Relaxed structures: Fm-3m NdSe(100) on R-3m CuCrO2(1-102)

2 cells of NdSe(100) on 2 of CuCrO2(1-102), with [010] along [11-20]; the film is strained by +0.1% and −0.3% in the plane and +0.2% along its normal. The learned potential PET-MAD placed the film on the substrate, for up to three pairs of terminations. DFT then relaxed up to 6 Å on each side of the interface, with the rest of the substrate held and the rest of the film rigid, and the same atoms of each slab alone.

The interface (16 Cr, 16 Cu, 8 Nd, 32 O and 8 Se atoms), relaxed in r2SCAN+rVV10:
80
Lattice="5.9385 0 0 0 5.962 0 0 0 44.8" pbc="T T F"
O 0.002 3.904 7.183
O 2.971 3.904 7.183
Cr 1.486 2.896 7.771
Cr 4.455 2.896 7.771
Cu 0.001 5.671 7.753
Cu 2.971 5.671 7.753
O 2.968 1.534 8.147
O 5.937 1.534 8.147
O 1.485 3.154 9.688
O 4.454 3.154 9.688
Cr 2.968 1.928 10.13
Cr 5.938 1.928 10.13
Cu 1.486 4.929 10.182
Cu 4.455 4.929 10.182
O 1.484 0.74 10.663
O 4.453 0.74 10.663
O 0 2.414 12.074
O 2.969 2.414 12.074
Cr 1.485 1.199 12.588
Cr 4.454 1.199 12.588
Cu 0 4.18 12.588
Cu 2.969 4.18 12.588
O 0 5.946 13.103
O 2.969 5.946 13.103
O 1.485 1.718 14.505
O 4.454 1.718 14.505
Cr 0 0.502 15.02
Cr 2.969 0.502 15.02
Cu 1.485 3.484 15.02
Cu 4.454 3.484 15.02
O 1.485 5.25 15.535
O 4.454 5.25 15.535
O 0 1.021 16.937
O 2.969 1.021 16.937
Cu 0 2.787 17.452
Cu 2.969 2.787 17.452
Cr 1.485 5.768 17.452
Cr 4.454 5.768 17.452
O 0 4.553 17.966
O 2.969 4.553 17.966
O 1.485 0.324 19.369
O 4.454 0.324 19.369
Cu 1.485 2.09 19.884
Cu 4.454 2.09 19.884
Cr 0 5.071 19.884
Cr 2.969 5.071 19.884
O 1.48 3.859 20.39
O 4.459 3.859 20.39
O 0 5.575 21.806
O 2.969 5.573 21.795
Cu 0 1.382 22.306
Cu 2.969 1.381 22.269
Cr 1.496 4.353 22.311
Cr 4.443 4.353 22.311
O 2.969 3.136 22.759
O 0 3.153 22.817
O 1.522 4.88 24.237
O 4.416 4.88 24.237
Cu 1.503 0.728 24.586
Cu 4.436 0.728 24.586
Cr 0 3.7 24.708
Cr 2.969 3.593 24.806
O 1.38 2.437 25.281
O 4.559 2.437 25.281
Nd 0.001 1.757 27.167
Se 0.001 4.723 27.462
Nd 2.97 4.724 27.795
Se 2.97 1.689 27.871
Se 0.001 1.68 30.492
Nd 0.001 4.656 30.634
Se 2.97 4.637 30.686
Nd 2.97 1.657 30.759
Nd 0.001 1.645 33.65
Se 2.969 1.644 33.607
Se 0 4.625 33.607
Nd 2.97 4.625 33.65
Nd 2.966 1.649 36.52
Nd 5.935 4.63 36.52
Se 5.936 1.649 36.844
Se 2.967 4.63 36.844

The strained slab of Fm-3m NdSe(100) alone (8 Nd and 8 Se atoms), relaxed in r2SCAN+rVV10:
16
Lattice="5.9385 0 0 0 5.962 0 0 0 23.04" pbc="T T F"
Se 3.001 1.796 6.873
Se 0.032 4.777 6.873
Nd 0.032 1.796 7.246
Nd 3.001 4.777 7.246
Nd 3.002 1.793 9.935
Nd 0.033 4.774 9.936
Se 0.033 1.792 10.117
Se 3.002 4.774 10.117
Se 3.004 1.788 13.014
Se 0.034 4.769 13.014
Nd 0.035 1.789 13.056
Nd 3.005 4.77 13.056
Nd 3.001 1.793 15.926
Nd 0.031 4.774 15.926
Se 0.032 1.793 16.251
Se 3.001 4.774 16.251
